Relaxed surfaces of K2ZnS2 (Ibam)

Miller indices refer to the conventional cell with roughly a = 6.7 Å, b = 12.6 Å, c = 6.2 Å. A slab's termination, or an adsorbate's site, needn't be the most stable one. Unless it was free, the lattice is the bulk crystal's, which may come from another functional.

A (010) slab with K2S4 beyond the crystal's formula (18 K, 20 S and 8 Zn atoms, net moment 2 μB), relaxed in r2SCAN+rVV10:
46
Lattice="6.6432 0 0 0 12.2634 0 0 0 31.8446" pbc="T T F"
S 0.173 2.073 8.198
S 0.179 4.081 8.205
K 3.572 3.077 8.502
K 5.479 0.017 10.837
K 5.477 6.116 10.854
K 1.243 9.195 10.914
K 0.989 3.067 11.182
S 2.075 0.001 11.464
S 4.515 3.073 11.472
S 2.063 6.131 11.483
S 4.64 9.191 11.468
Zn 3.371 10.732 12.745
Zn 3.31 1.524 12.783
Zn 3.303 4.611 12.796
Zn 3.364 7.66 12.759
S 4.627 0.012 14.029
S 2.077 3.062 14.124
S 4.61 6.121 14.059
S 2.107 9.201 14.053
K 1.123 6.155 14.611
K 5.556 9.197 14.6
K 1.132 12.239 14.577
K 5.505 3.067 14.656
K 4.459 -0.001 17.188
K 4.409 6.132 17.245
K 2.199 9.174 17.233
K 2.19 3.09 17.268
S 1.245 0.004 17.72
S 5.337 3.054 17.816
S 1.215 6.128 17.791
S 5.354 9.209 17.785
Zn 0.018 10.718 19.049
Zn 0.011 1.542 19.062
Zn 6.594 4.597 19.099
Zn 6.6 7.669 19.086
S 1.246 3.065 20.38
S 5.325 6.138 20.377
S 1.258 9.198 20.362
S 5.449 12.256 20.373
K 2.332 -0.001 20.663
K 2.079 6.134 20.931
K 4.486 3.049 21.008
K 4.488 9.213 20.99
K 6.393 12.252 23.343
S 3.148 0.993 23.647
S 3.143 11.248 23.64

A (010) slab (8 K, 8 S and 4 Zn atoms), relaxed in r2SCAN+rVV10:
20
Lattice="6.1317 0 0 0 6.6432 0 0 0 25.5193" pbc="T T F"
K 3.066 1.203 7.787
K 0 5.44 7.787
S 0 2.039 8.325
S 3.066 4.604 8.325
Zn 1.533 3.322 9.617
Zn 4.599 3.322 9.617
S 3.066 2.057 10.903
S 0 4.586 10.903
K 0 1.113 11.452
K 3.066 5.53 11.452
K 3.066 2.208 14.068
K 0 4.435 14.068
S 0 1.265 14.617
S 3.066 5.378 14.617
Zn 1.533 0 15.902
Zn 4.599 0 15.902
S 3.066 1.283 17.195
S 0 5.361 17.195
K 0 2.119 17.732
K 3.066 4.524 17.732

A (010) slab with S2Zn beyond the crystal's formula (14 K, 16 S and 8 Zn atoms, net moment 1.4 μB), relaxed in r2SCAN+rVV10:
38
Lattice="6.6432 0 0 0 12.2634 0 0 0 25.5193" pbc="T T F"
K 5.368 0.001 7.755
K 1.037 3.283 7.8
K 1.038 8.996 7.816
S 4.538 2.969 8.324
S 2.147 6.14 8.338
S 4.544 9.3 8.343
S 1.905 12.261 8.387
Zn 3.493 4.653 9.511
Zn 3.491 7.618 9.527
Zn 3.216 1.533 9.611
Zn 3.219 10.736 9.626
S 4.482 0.01 10.936
S 2.075 3.138 10.879
S 4.641 6.128 10.935
S 2.081 9.134 10.9
K 5.531 3.054 11.415
K 1.165 6.138 11.403
K 5.511 9.213 11.448
K 1.052 12.26 11.491
K 2.269 3.069 14.029
K 4.434 0.012 14.104
K 4.454 6.116 14.071
K 2.156 9.191 14.116
S 5.483 3.056 14.583
S 1.241 6.196 14.62
S 5.323 9.201 14.584
S 1.247 12.191 14.641
Zn 0.106 1.533 15.908
Zn 0.103 4.593 15.894
Zn 6.474 7.711 15.992
Zn 6.472 10.676 16.008
S 1.417 3.068 17.133
S 5.426 0.097 17.195
S 5.421 6.029 17.176
S 1.175 9.189 17.181
K 2.283 6.333 17.703
K 2.284 12.047 17.719
K 4.596 3.065 17.764
